Relaxed structures: Pnma Ni2Si(100) on I-42d CuGaSe2(101)

4 cells of Ni2Si(100) on 3 of CuGaSe2(101), with [001] along [11-1]; the film is strained by +3.4% and −2.9% in the plane and +0.2% along its normal. The learned potential PET-MAD placed the film on the substrate, for up to three pairs of terminations. DFT then relaxed up to 6 Å on each side of the interface, with the rest of the substrate held and the rest of the film rigid, and the same atoms of each slab alone.

The interface (30 Cu, 30 Ga, 80 Ni, 60 Se and 40 Si atoms), relaxed in r2SCAN+rVV10:
240
Lattice="-2.7971 6.1885 0 -13.9858 -6.1885 0 0 0 50.4" pbc="T T F"
Se -15.368 -0.883 7.191
Se -9.774 -0.883 7.191
Se -4.179 -0.883 7.191
Se -12.672 -3.274 8.202
Se -9.874 2.914 8.202
Se -4.28 2.914 8.202
Ga -14.379 0.838 8.38
Ga -8.784 0.838 8.38
Ga -3.19 0.838 8.38
Ga -11.201 -1.532 8.976
Ga -5.606 -1.532 8.976
Ga -2.809 4.657 8.976
Se -12.502 0.423 9.755
Se -6.907 0.423 9.755
Se -1.313 0.423 9.755
Cu -13.873 -3.852 10.196
Cu -11.076 2.336 10.196
Cu -5.482 2.336 10.196
Se -15.382 -2.083 10.893
Se -9.787 -2.083 10.893
Se -6.99 4.105 10.893
Cu -14.018 -0.21 11.508
Cu -8.424 -0.21 11.508
Cu -2.829 -0.21 11.508
Se -12.592 -4.522 12.127
Se -9.795 1.666 12.127
Se -4.201 1.666 12.127
Ga -11.189 -2.662 12.768
Ga -8.392 3.527 12.768
Ga -2.797 3.527 12.768
Se -12.609 -0.798 13.392
Se -7.015 -0.798 13.392
Se -4.217 5.39 13.392
Ga -13.986 -5.124 14.015
Ga -11.189 1.065 14.015
Ga -5.594 1.065 14.015
Se -9.79 -3.251 14.658
Se -6.993 2.938 14.658
Se -1.399 2.938 14.658
Cu -13.986 -1.397 15.263
Cu -8.392 -1.397 15.263
Cu -5.594 4.791 15.263
Se -15.363 0.466 15.887
Se -9.768 0.466 15.887
Se -4.174 0.466 15.887
Cu -11.189 -3.859 16.51
Cu -8.392 2.329 16.51
Cu -2.797 2.329 16.51
Se -12.587 -2.006 17.115
Se -6.993 -2.006 17.115
Se -4.196 4.183 17.115
Ga -11.189 -0.133 17.758
Ga -5.594 -0.133 17.758
Ga -2.797 6.055 17.758
Se -12.609 1.73 18.382
Se -7.014 1.73 18.382
Se -1.42 1.73 18.382
Ga -13.986 -2.595 19.006
Ga -8.392 -2.595 19.006
Ga -5.594 3.593 19.006
Se -15.384 -0.722 19.649
Se -9.79 -0.722 19.649
Se -4.196 -0.722 19.649
Cu -13.986 1.131 20.253
Cu -8.392 1.131 20.253
Cu -2.797 1.131 20.253
Se -12.566 -3.194 20.877
Se -9.768 2.994 20.877
Se -4.174 2.994 20.877
Cu -11.189 -1.331 21.501
Cu -5.594 -1.331 21.501
Cu -2.797 4.858 21.501
Se -12.587 0.523 22.105
Se -6.993 0.523 22.105
Se -1.399 0.523 22.105
Ga -13.986 -3.793 22.748
Ga -11.189 2.396 22.748
Ga -5.594 2.396 22.748
Se -15.406 -1.93 23.372
Se -9.812 -1.93 23.372
Se -7.014 4.259 23.372
Ga -13.986 -0.066 23.996
Ga -8.392 -0.066 23.996
Ga -2.797 -0.066 23.996
Se -12.587 -4.382 24.639
Se -9.79 1.806 24.639
Se -4.196 1.806 24.639
Cu -11.189 -2.529 25.243
Cu -8.392 3.66 25.243
Cu -2.797 3.66 25.243
Se -12.566 -0.665 25.867
Se -6.971 -0.665 25.867
Se -4.174 5.523 25.867
Cu -13.933 -5.045 26.549
Cu -11.097 1.123 26.546
Cu -5.619 1.21 26.467
Se -9.71 -3.173 27.004
Se -6.972 3.098 27.021
Se -1.392 3.006 27.067
Ga -14.017 -1.28 27.693
Ga -8.435 -1.218 27.71
Ga -2.781 -1.217 27.775
Se -4.291 0.573 28.339
Se -15.45 0.497 28.508
Se -9.854 0.539 28.516
Ga -11.118 -3.872 28.828
Ga -8.369 2.415 28.901
Ga -2.938 2.549 28.886
Se -12.395 -1.9 29.407
Se -6.935 -1.819 29.572
Se -3.955 4.595 29.649
Se -6.556 2.053 30.345
Cu -5.35 -0.149 30.512
Se -12.591 1.442 30.707
Se -1.887 1.474 30.729
Cu -10.742 -0.706 30.841
Cu -8.743 -2.499 30.874
Cu -14.066 -2.047 31.021
Cu -15.909 -0.203 31.025
Cu -5.864 4.387 31.083
Ni -7.145 -1.129 32.044
Ni -14.095 -4.279 32.122
Ni -10.634 -3.014 32.142
Ni -3.58 0.432 32.104
Ni -13.812 0.085 32.34
Ni -10.648 1.431 32.316
Ni -3.533 4.539 32.281
Ni -6.902 2.704 32.465
Si -4.946 -1.363 32.652
Ni -9.518 -0.792 32.921
Si -15.186 -1.913 33.025
Ni -2.428 2.391 32.988
Si -8.216 0.995 33.127
Si -8.523 -2.774 33.236
Ni -12.944 -2.252 33.203
Si -1.546 0.284 33.238
Si -4.664 2.579 33.237
Si -12.089 -4.317 33.259
Ni -5.866 0.617 33.306
Si -11.689 -0.412 33.362
Ni -9.085 3.11 33.585
Ni -16.13 0.021 33.672
Ni -5.645 4.629 33.655
Ni -12.627 1.588 33.963
Ni -7.457 -0.906 34.433
Ni -14.334 -3.933 34.492
Ni -10.815 -2.349 34.483
Ni -3.704 0.721 34.5
Ni -13.88 -0.578 34.745
Ni -10.117 0.982 34.692
Ni -3.224 4.035 34.701
Ni -6.705 2.48 34.803
Ni -4.962 -1.455 35.112
Ni -11.951 -4.533 35.53
Ni -8.441 -3.028 35.501
Ni -1.44 0.056 35.493
Si -12.889 -2.472 35.617
Si -5.842 0.522 35.646
Si -2.356 2.134 35.642
Si -9.382 -0.959 35.66
Si -8.954 2.867 35.843
Si -5.541 4.386 35.895
Si -16.003 -0.236 35.95
Ni -11.611 -0.642 36.187
Si -12.533 1.384 36.163
Ni -15.088 -2.259 36.27
Ni -8.057 0.829 36.259
Ni -4.576 2.376 36.258
Ni -7.012 -1.396 36.847
Ni -14.085 -4.468 36.908
Ni -10.614 -2.828 36.914
Ni -3.615 0.12 36.874
Ni -13.993 -0.083 37.206
Ni -10.423 1.498 37.177
Ni -7.007 3.073 37.173
Ni -3.501 4.569 37.178
Ni -12.977 -2.262 37.941
Ni -9.481 -0.715 37.941
Ni -5.984 0.832 37.941
Ni -2.488 2.38 37.941
Si -12.053 -4.306 38.114
Si -8.556 -2.758 38.114
Si -5.06 -1.211 38.114
Si -1.564 0.336 38.114
Si -15.199 -1.986 38.494
Si -11.703 -0.439 38.494
Si -8.206 1.108 38.494
Si -4.71 2.655 38.494
Ni -16.122 0.061 38.678
Ni -12.626 1.608 38.678
Ni -9.129 3.155 38.678
Ni -5.633 4.703 38.678
Ni -14.306 -3.981 39.339
Ni -10.809 -2.434 39.339
Ni -7.313 -0.887 39.339
Ni -3.817 0.66 39.339
Ni -13.778 -0.485 39.632
Ni -10.281 1.062 39.632
Ni -6.785 2.609 39.632
Ni -3.288 4.157 39.632
Ni -11.949 -4.547 40.439
Ni -8.452 -3 40.439
Ni -4.956 -1.453 40.439
Ni -1.459 0.094 40.439
Si -12.883 -2.489 40.471
Si -9.387 -0.942 40.471
Si -5.891 0.605 40.471
Si -2.394 2.152 40.471
Ni -15.101 -2.212 40.928
Ni -11.604 -0.665 40.928
Ni -8.108 0.882 40.928
Ni -4.612 2.429 40.928
Si -16.039 -0.15 41.008
Si -12.542 1.397 41.008
Si -9.046 2.944 41.008
Si -5.549 4.491 41.008
Ni -14.149 -4.318 41.858
Ni -10.652 -2.771 41.858
Ni -7.156 -1.224 41.858
Ni -3.659 0.323 41.858
Ni -13.911 -0.215 42.127
Ni -10.415 1.332 42.127
Ni -6.918 2.879 42.127
Ni -3.422 4.426 42.127
Ni -12.951 -2.318 42.759
Ni -9.455 -0.771 42.759
Ni -5.958 0.776 42.759
Ni -2.462 2.323 42.759
Si -12.021 -4.378 42.893
Si -8.525 -2.831 42.893
Si -5.028 -1.284 42.893
Si -1.532 0.263 42.893
Si -15.168 -2.047 43.208
Si -11.672 -0.5 43.208
Si -8.176 1.047 43.208
Si -4.679 2.594 43.208
Ni -16.105 0.005 43.316
Ni -12.608 1.552 43.316
Ni -9.112 3.099 43.316
Ni -5.615 4.646 43.316

The strained slab of Pnma Ni2Si(100) alone (80 Ni and 40 Si atoms), relaxed in r2SCAN+rVV10:
120
Lattice="-2.7971 6.1885 0 -13.9858 -6.1885 0 0 0 25.6" pbc="T T F"
Ni -14.18 -4.215 7.19
Ni -10.683 -2.668 7.19
Ni -7.187 -1.121 7.19
Ni -3.69 0.426 7.19
Ni -13.86 -0.276 7.442
Ni -10.363 1.271 7.442
Ni -6.866 2.817 7.442
Ni -3.37 4.365 7.442
Si -11.98 -4.443 7.822
Si -8.484 -2.896 7.822
Si -4.987 -1.349 7.82
Si -1.491 0.198 7.822
Si -15.129 -2.111 8.004
Si -11.632 -0.564 8.001
Si -8.136 0.983 8.005
Si -4.639 2.53 8.002
Ni -12.896 -2.415 8.295
Ni -9.4 -0.868 8.295
Ni -5.903 0.679 8.296
Ni -2.407 2.226 8.295
Ni -16.079 -0.018 8.572
Ni -12.582 1.529 8.572
Ni -9.086 3.077 8.572
Ni -5.589 4.623 8.572
Ni -14.295 -3.982 9.533
Ni -10.799 -2.436 9.533
Ni -7.303 -0.888 9.533
Ni -3.805 0.659 9.533
Ni -13.712 -0.657 9.83
Ni -10.212 0.891 9.83
Ni -6.719 2.437 9.83
Ni -3.222 3.985 9.83
Ni -11.917 -4.605 10.223
Ni -8.421 -3.058 10.223
Ni -4.924 -1.51 10.221
Ni -1.428 0.037 10.223
Si -12.831 -2.587 10.687
Si -9.335 -1.04 10.687
Si -5.838 0.507 10.687
Si -2.342 2.054 10.687
Si -15.975 -0.279 10.826
Si -12.478 1.268 10.826
Si -8.982 2.815 10.826
Si -5.485 4.362 10.825
Ni -15.062 -2.293 11.308
Ni -11.566 -0.745 11.308
Ni -8.069 0.801 11.309
Ni -4.573 2.349 11.308
Ni -14.038 -4.56 11.884
Ni -10.541 -3.012 11.884
Ni -7.045 -1.466 11.884
Ni -3.549 0.081 11.884
Ni -13.997 -0.009 12.196
Ni -10.501 1.538 12.196
Ni -7.005 3.086 12.196
Ni -3.509 4.632 12.196
Ni -12.984 -2.257 12.964
Ni -9.487 -0.71 12.964
Ni -5.991 0.838 12.964
Ni -2.494 2.385 12.964
Si -12.059 -4.3 13.137
Si -8.563 -2.753 13.137
Si -5.066 -1.206 13.137
Si -1.57 0.341 13.137
Si -15.206 -1.981 13.517
Si -11.709 -0.434 13.517
Si -8.213 1.113 13.517
Si -4.716 2.66 13.517
Ni -16.128 0.066 13.7
Ni -12.632 1.613 13.7
Ni -9.136 3.161 13.7
Ni -5.639 4.708 13.7
Ni -14.312 -3.976 14.362
Ni -10.816 -2.429 14.362
Ni -7.319 -0.882 14.362
Ni -3.823 0.665 14.362
Ni -13.784 -0.48 14.655
Ni -10.287 1.068 14.655
Ni -6.791 2.615 14.655
Ni -3.295 4.162 14.655
Ni -11.955 -4.542 15.461
Ni -8.459 -2.995 15.461
Si -12.89 -2.484 15.494
Ni -4.962 -1.448 15.461
Si -9.393 -0.937 15.494
Ni -1.466 0.1 15.461
Si -5.897 0.61 15.494
Si -2.4 2.157 15.494
Ni -15.107 -2.207 15.95
Ni -11.611 -0.659 15.95
Si -16.045 -0.145 16.031
Ni -8.114 0.888 15.95
Si -12.549 1.402 16.031
Ni -4.618 2.435 15.95
Si -9.052 2.949 16.031
Si -5.556 4.496 16.031
Ni -14.155 -4.313 16.88
Ni -10.658 -2.766 16.88
Ni -7.162 -1.218 16.88
Ni -3.666 0.329 16.88
Ni -13.917 -0.21 17.15
Ni -10.421 1.337 17.15
Ni -6.924 2.884 17.15
Ni -3.428 4.432 17.15
Ni -12.958 -2.313 17.782
Ni -9.461 -0.766 17.782
Ni -5.965 0.781 17.782
Ni -2.468 2.328 17.782
Si -12.028 -4.373 17.916
Si -8.531 -2.826 17.916
Si -5.035 -1.279 17.916
Si -1.538 0.268 17.916
Si -15.175 -2.042 18.231
Si -11.678 -0.495 18.231
Si -8.182 1.052 18.231
Si -4.686 2.599 18.231
Ni -16.111 0.01 18.339
Ni -12.615 1.557 18.339
Ni -9.118 3.104 18.339
Ni -5.622 4.651 18.339

The interface (30 Cu, 30 Ga, 80 Ni, 60 Se and 40 Si atoms), relaxed in r2SCAN+rVV10:
240
Lattice="-2.7971 6.1885 0 -13.9858 -6.1885 0 0 0 50.4" pbc="T T F"
Se -12.968 1.667 7.157
Se -7.374 1.667 7.157
Se -1.78 1.667 7.157
Cu -14.066 -5.806 7.847
Cu -11.269 0.382 7.847
Cu -5.675 0.382 7.847
Cu -14.308 -3.24 8.442
Cu -8.714 -3.24 8.442
Cu -5.917 2.949 8.442
Se -15.28 -0.962 8.74
Se -9.686 -0.962 8.74
Se -4.092 -0.962 8.74
Ga -13.901 1.01 9.248
Ga -8.307 1.01 9.248
Ga -2.712 1.01 9.248
Se -12.566 -3.348 9.993
Se -9.768 2.841 9.993
Se -4.174 2.84 9.993
Ga -11.184 -1.436 10.59
Ga -5.59 -1.436 10.59
Ga -2.793 4.752 10.59
Se -12.591 0.419 11.228
Se -6.996 0.419 11.228
Se -1.402 0.419 11.228
Cu -13.991 -3.923 11.832
Cu -11.194 2.265 11.832
Cu -5.6 2.265 11.832
Se -15.363 -2.063 12.455
Se -9.768 -2.063 12.455
Se -6.971 4.126 12.455
Cu -13.986 -0.2 13.079
Cu -8.392 -0.199 13.079
Cu -2.797 -0.199 13.079
Se -12.587 -4.535 13.683
Se -9.79 1.654 13.683
Se -4.196 1.654 13.683
Ga -11.189 -2.662 14.326
Ga -8.392 3.527 14.326
Ga -2.797 3.527 14.326
Se -12.609 -0.798 14.95
Se -7.015 -0.798 14.95
Se -4.217 5.39 14.95
Ga -13.986 -5.124 15.574
Ga -11.189 1.065 15.574
Ga -5.594 1.065 15.574
Se -9.79 -3.251 16.217
Se -6.993 2.938 16.217
Se -1.399 2.938 16.217
Cu -13.986 -1.397 16.822
Cu -8.392 -1.397 16.822
Cu -5.594 4.791 16.822
Se -15.363 0.466 17.445
Se -9.768 0.466 17.445
Se -4.174 0.466 17.445
Cu -11.189 -3.859 18.069
Cu -8.392 2.329 18.069
Cu -2.797 2.329 18.069
Se -12.587 -2.006 18.674
Se -6.993 -2.006 18.674
Se -4.196 4.183 18.674
Ga -11.189 -0.133 19.317
Ga -5.594 -0.133 19.317
Ga -2.797 6.055 19.317
Se -12.609 1.73 19.941
Se -7.014 1.73 19.941
Se -1.42 1.73 19.941
Ga -13.986 -2.595 20.564
Ga -8.392 -2.595 20.564
Ga -5.594 3.593 20.564
Se -15.384 -0.722 21.207
Se -9.79 -0.722 21.207
Se -4.196 -0.722 21.207
Cu -13.986 1.131 21.812
Cu -8.392 1.131 21.812
Cu -2.797 1.131 21.812
Se -12.566 -3.194 22.436
Se -9.768 2.994 22.436
Se -4.174 2.994 22.436
Cu -11.189 -1.331 23.059
Cu -5.594 -1.331 23.059
Cu -2.797 4.858 23.059
Se -12.587 0.523 23.664
Se -6.993 0.523 23.664
Se -1.399 0.523 23.664
Ga -13.986 -3.793 24.307
Ga -11.189 2.396 24.307
Ga -5.594 2.396 24.307
Se -15.406 -1.93 24.931
Se -9.812 -1.93 24.931
Se -7.014 4.259 24.931
Ga -13.986 -0.066 25.555
Ga -8.392 -0.066 25.555
Ga -2.797 -0.066 25.555
Se -12.608 -4.411 26.215
Se -4.226 1.771 26.167
Se -9.84 1.743 26.262
Cu -2.96 3.7 26.657
Cu -11.214 -2.55 26.813
Cu -8.454 3.625 26.752
Se -12.596 -0.673 27.426
Se -6.987 -0.673 27.415
Se -4.212 5.538 27.448
Cu -14.023 -4.93 28.106
Cu -5.536 1.154 28.05
Cu -11.146 1.1 28.239
Se -1.546 3.069 28.453
Se -7.031 2.91 28.599
Se -9.849 -3.284 28.671
Ga -14.3 -1.165 29.093
Ga -8.55 -1.313 29.164
Ga -5.701 4.791 29.259
Se -4.066 0.624 29.87
Se -12.709 -5.545 30.071
Se -9.968 0.32 30.274
Ga -1.92 1.759 30.497
Se -13.001 -2.177 30.803
Se -6.859 -2.053 30.78
Ga -7.431 2.072 30.886
Se -4.087 4.217 31.016
Ga -10.394 -3.444 31.08
Ni -0.358 0.104 31.823
Ni -11.161 -1.202 31.888
Ni -7.614 -0.134 31.96
Ni -4.223 1.562 32.021
Ni -14.477 -3.5 32.129
Ni -11.822 -5.092 32.232
Ni -8.197 -3.185 32.308
Ni -4.996 -2.009 32.332
Ni -10.02 0.712 32.777
Ni -13.5 -1.131 32.942
Si -12.28 0.797 33.047
Ni -6.654 2.058 33.044
Si -5.658 0.072 33.136
Si -2.014 1.329 33.117
Ni -2.941 3.509 33.081
Si -5.379 3.907 33.083
Si -9.211 -1.341 33.204
Si -12.601 -3.191 33.357
Si -15.672 -0.804 33.434
Ni -10.378 -3.303 33.528
Si -8.872 2.457 33.567
Ni -3.511 -0.276 33.668
Ni -6.973 -1.701 33.898
Ni -13.808 -5.031 34.032
Ni -14.845 -2.753 34.435
Ni -11.425 -1.141 34.388
Ni -8.028 0.449 34.402
Ni -4.5 2.001 34.374
Ni -4.028 5.258 34.522
Ni -14.12 0.747 34.615
Ni -10.974 2.102 34.644
Ni -7.311 3.81 34.718
Ni -9.049 -1.787 35.418
Ni -5.581 -0.202 35.443
Ni -2.091 1.328 35.427
Si -2.997 3.415 35.534
Ni -12.557 -3.322 35.578
Si -13.488 -1.244 35.559
Si -9.995 0.253 35.616
Si -6.501 1.841 35.584
Si -10.291 -3.646 35.867
Si -3.339 -0.529 35.914
Ni -15.754 -0.87 35.97
Si -6.846 -2.029 36.088
Ni -8.736 2.123 36.137
Si -13.913 -5.044 36.239
Ni -12.179 0.501 36.221
Ni -5.202 3.634 36.197
Ni -11.164 -1.689 36.843
Ni -7.731 -0.06 36.843
Ni -4.211 1.428 36.831
Ni -14.803 -3.054 36.856
Ni -11.748 -5.039 37.134
Ni -8.314 -3.483 37.133
Ni -1.334 -0.41 37.123
Ni -4.783 -1.918 37.151
Ni -13.594 -1.025 37.891
Ni -10.097 0.522 37.891
Ni -6.601 2.069 37.891
Ni -3.104 3.616 37.891
Si -12.669 -3.069 38.064
Si -9.173 -1.522 38.064
Si -5.676 0.025 38.064
Si -2.18 1.572 38.064
Si -15.816 -0.749 38.444
Si -12.319 0.798 38.444
Si -8.823 2.345 38.444
Si -5.326 3.892 38.444
Ni -13.941 -4.891 38.628
Ni -10.445 -3.344 38.628
Ni -6.948 -1.796 38.628
Ni -3.452 -0.249 38.628
Ni -14.922 -2.745 39.289
Ni -11.426 -1.198 39.289
Ni -7.929 0.35 39.289
Ni -4.433 1.897 39.289
Ni -14.394 0.752 39.582
Ni -10.897 2.299 39.582
Ni -7.401 3.846 39.582
Ni -3.904 5.393 39.582
Ni -12.565 -3.31 40.388
Ni -9.069 -1.763 40.388
Si -13.5 -1.253 40.421
Ni -5.572 -0.216 40.388
Si -10.003 0.294 40.421
Ni -2.076 1.331 40.388
Si -6.507 1.841 40.421
Si -3.01 3.388 40.421
Ni -15.717 -0.975 40.877
Ni -12.221 0.572 40.877
Ni -8.724 2.119 40.877
Ni -5.228 3.666 40.877
Si -13.858 -5.102 40.958
Si -10.361 -3.555 40.958
Si -6.865 -2.008 40.958
Si -3.368 -0.461 40.958
Ni -14.765 -3.081 41.807
Ni -11.268 -1.534 41.807
Ni -7.772 0.013 41.807
Ni -4.276 1.56 41.807
Ni -11.73 -5.167 42.077
Ni -8.234 -3.62 42.077
Ni -4.737 -2.073 42.077
Ni -1.241 -0.525 42.077
Ni -13.568 -1.082 42.709
Ni -10.071 0.465 42.709
Ni -6.575 2.012 42.709
Ni -3.078 3.559 42.709
Si -12.638 -3.142 42.843
Si -9.141 -1.594 42.843
Si -5.645 -0.047 42.843
Si -2.148 1.5 42.843
Si -15.785 -0.811 43.158
Si -12.288 0.737 43.158
Si -8.792 2.284 43.158
Si -5.295 3.831 43.158
Ni -13.924 -4.947 43.266
Ni -10.428 -3.4 43.266
Ni -6.931 -1.853 43.266
Ni -3.435 -0.306 43.266

The interface (30 Cu, 30 Ga, 80 Ni, 60 Se and 40 Si atoms), relaxed in r2SCAN+rVV10:
240
Lattice="-2.7971 6.1885 0 -13.9858 -6.1885 0 0 0 50.4" pbc="T T F"
Se -15.368 -0.883 6.991
Se -9.774 -0.883 6.991
Se -4.179 -0.883 6.991
Se -12.672 -3.274 8.002
Se -9.874 2.914 8.002
Se -4.28 2.914 8.002
Ga -14.379 0.838 8.179
Ga -8.784 0.838 8.179
Ga -3.19 0.838 8.179
Ga -11.201 -1.532 8.776
Ga -5.606 -1.532 8.776
Ga -2.809 4.657 8.776
Se -12.502 0.423 9.555
Se -6.907 0.423 9.555
Se -1.313 0.423 9.555
Cu -13.873 -3.852 9.995
Cu -11.076 2.336 9.995
Cu -5.482 2.336 9.995
Se -15.382 -2.083 10.693
Se -9.787 -2.083 10.693
Se -6.99 4.105 10.693
Cu -14.018 -0.21 11.308
Cu -8.424 -0.21 11.308
Cu -2.829 -0.21 11.308
Se -12.592 -4.522 11.927
Se -9.795 1.666 11.927
Se -4.201 1.666 11.927
Ga -11.189 -2.662 12.568
Ga -8.392 3.527 12.568
Ga -2.797 3.527 12.568
Se -12.609 -0.798 13.191
Se -7.015 -0.798 13.191
Se -4.217 5.39 13.191
Ga -13.986 -5.124 13.815
Ga -11.189 1.065 13.815
Ga -5.594 1.065 13.815
Se -9.79 -3.251 14.458
Se -6.993 2.938 14.458
Se -1.399 2.938 14.458
Cu -13.986 -1.397 15.063
Cu -8.392 -1.397 15.063
Cu -5.594 4.791 15.063
Se -15.363 0.466 15.687
Se -9.768 0.466 15.687
Se -4.174 0.466 15.687
Cu -11.189 -3.859 16.31
Cu -8.392 2.329 16.31
Cu -2.797 2.329 16.31
Se -12.587 -2.006 16.915
Se -6.993 -2.006 16.915
Se -4.196 4.183 16.915
Ga -11.189 -0.133 17.558
Ga -5.594 -0.133 17.558
Ga -2.797 6.055 17.558
Se -12.609 1.73 18.182
Se -7.014 1.73 18.182
Se -1.42 1.73 18.182
Ga -13.986 -2.595 18.805
Ga -8.392 -2.595 18.805
Ga -5.594 3.593 18.805
Se -15.384 -0.722 19.448
Se -9.79 -0.722 19.448
Se -4.196 -0.722 19.448
Cu -13.986 1.131 20.053
Cu -8.392 1.131 20.053
Cu -2.797 1.131 20.053
Se -12.566 -3.194 20.677
Se -9.768 2.994 20.677
Se -4.174 2.994 20.677
Cu -11.189 -1.331 21.301
Cu -5.594 -1.331 21.301
Cu -2.797 4.858 21.301
Se -12.587 0.523 21.905
Se -6.993 0.523 21.905
Se -1.399 0.523 21.905
Ga -13.986 -3.793 22.548
Ga -11.189 2.396 22.548
Ga -5.594 2.396 22.548
Se -15.406 -1.93 23.172
Se -9.812 -1.93 23.172
Se -7.014 4.259 23.172
Ga -13.986 -0.066 23.796
Ga -8.392 -0.066 23.796
Ga -2.797 -0.066 23.796
Se -12.587 -4.382 24.439
Se -9.79 1.806 24.439
Se -4.196 1.806 24.439
Cu -11.189 -2.529 25.043
Cu -8.392 3.66 25.043
Cu -2.797 3.66 25.043
Se -12.566 -0.665 25.667
Se -6.971 -0.665 25.667
Se -4.174 5.523 25.667
Cu -13.979 -4.992 26.323
Cu -5.539 1.138 26.308
Cu -11.173 1.178 26.32
Se -6.94 3.017 26.788
Se -9.8 -3.152 26.858
Se -1.401 3.058 26.869
Ga -8.407 -1.264 27.527
Ga -5.573 4.889 27.507
Ga -13.99 -1.255 27.554
Se -4.22 0.505 28.195
Se -9.851 0.574 28.243
Se -15.473 0.516 28.259
Ga -8.375 2.448 28.62
Ga -11.28 -3.72 28.725
Ga -2.803 2.366 28.777
Se -6.847 -1.812 29.325
Se -12.352 -1.606 29.385
Se -4.267 4.243 29.417
Se -14.88 -4.177 30.204
Cu -16.608 -0.333 30.359
Cu -5.189 -0.217 30.361
Se -7.047 1.527 30.437
Se -9.778 -4.139 30.497
Cu -10.6 0.091 30.61
Cu -8.84 -1.907 30.658
Cu -6.359 3.99 30.683
Cu -14.334 -1.407 30.809
Ni -12.135 -1.44 31.874
Ni -8.468 0.306 31.934
Ni -5.211 1.789 31.955
Ni -1.749 3.258 31.952
Ni -0.637 1.084 32.394
Ni -11.041 -3.627 32.535
Ni -4.103 -0.482 32.535
Si -2.512 5.253 32.638
Si -9.858 -1.652 32.724
Si -13.029 0.484 32.66
Ni -7.587 -2.007 32.753
Si -2.927 1.409 32.754
Si -9.476 2.149 32.776
Si -13.304 -3.276 32.875
Si -6.284 -0.185 32.885
Si -5.975 3.72 32.894
Ni -10.787 0.329 33.213
Ni -14.291 -1.285 33.315
Ni -3.779 3.421 33.374
Ni -7.245 1.801 33.505
Ni -12.483 -5.268 33.861
Ni -8.942 -3.719 33.936
Ni -5.426 -2.192 33.911
Ni -1.958 -0.537 33.862
Ni -11.773 -1.927 34.235
Ni -8.488 -0.364 34.31
Ni -4.819 1.196 34.3
Ni -1.352 2.664 34.281
Ni -12.853 0.263 34.933
Ni -2.348 4.906 34.936
Ni -9.363 1.838 35.036
Si -10.98 -3.887 35.092
Si -7.504 -2.302 35.119
Si -3.977 -0.757 35.091
Si -0.466 0.758 35.123
Ni -5.855 3.365 35.098
Si -14.114 -1.581 35.526
Si -10.625 -0.043 35.468
Si -3.597 3.058 35.57
Ni -13.176 -3.598 35.712
Ni -6.216 -0.49 35.681
Ni -2.69 1.033 35.749
Si -7.148 1.537 35.685
Ni -9.707 -2.079 35.757
Ni -14.99 0.389 36.362
Ni -11.505 1.905 36.386
Ni -8.029 3.534 36.399
Ni -4.476 5.043 36.368
Ni -12.085 -1.425 36.69
Ni -8.612 0.095 36.734
Ni -5.07 1.644 36.735
Ni -1.573 3.217 36.713
Ni -11.085 -3.624 37.438
Ni -7.588 -2.077 37.438
Ni -4.092 -0.53 37.438
Ni -0.595 1.017 37.438
Si -12.957 0.521 37.611
Si -9.461 2.068 37.611
Si -5.964 3.615 37.611
Si -2.468 5.162 37.611
Si -13.306 -3.348 37.991
Si -9.81 -1.801 37.991
Si -6.314 -0.254 37.991
Si -2.817 1.293 37.991
Ni -14.231 -1.304 38.16
Ni -10.734 0.243 38.16
Ni -7.238 1.79 38.16
Ni -3.741 3.337 38.16
Ni -12.415 -5.341 38.812
Ni -8.918 -3.794 38.812
Ni -5.422 -2.247 38.812
Ni -1.925 -0.7 38.812
Ni -11.874 -1.868 39.158
Ni -8.378 -0.321 39.158
Ni -4.881 1.227 39.158
Ni -1.385 2.774 39.158
Si -10.981 -3.869 39.937
Si -7.485 -2.322 39.937
Si -3.989 -0.775 39.937
Ni -12.854 0.273 39.894
Si -0.492 0.772 39.937
Ni -9.357 1.82 39.894
Ni -5.861 3.367 39.894
Ni -2.364 4.914 39.894
Ni -13.204 -3.581 40.504
Ni -9.707 -2.034 40.504
Si -14.138 -1.539 40.475
Ni -6.211 -0.487 40.504
Si -10.641 0.008 40.475
Ni -2.714 1.06 40.504
Si -7.145 1.555 40.475
Si -3.648 3.102 40.475
Ni -15.031 0.455 41.211
Ni -11.534 2.002 41.211
Ni -8.038 3.549 41.211
Ni -4.542 5.096 41.211
Ni -12.081 -1.453 41.666
Ni -8.584 0.094 41.666
Ni -5.088 1.641 41.666
Ni -1.591 3.188 41.666
Ni -11.092 -3.61 42.192
Ni -7.596 -2.063 42.192
Ni -4.099 -0.515 42.192
Ni -0.603 1.032 42.192
Si -13.326 -3.306 42.795
Si -9.83 -1.759 42.795
Ni -14.255 -1.276 42.827
Si -6.333 -0.212 42.795
Ni -10.759 0.271 42.827
Si -12.994 0.588 42.819
Si -2.837 1.335 42.795
Ni -7.262 1.818 42.827
Si -9.497 2.135 42.819
Ni -3.766 3.365 42.827
Si -6.001 3.682 42.819
Si -2.505 5.229 42.819
Ni -12.442 -5.271 43.502
Ni -8.945 -3.723 43.502
Ni -5.449 -2.176 43.502
Ni -1.952 -0.629 43.502
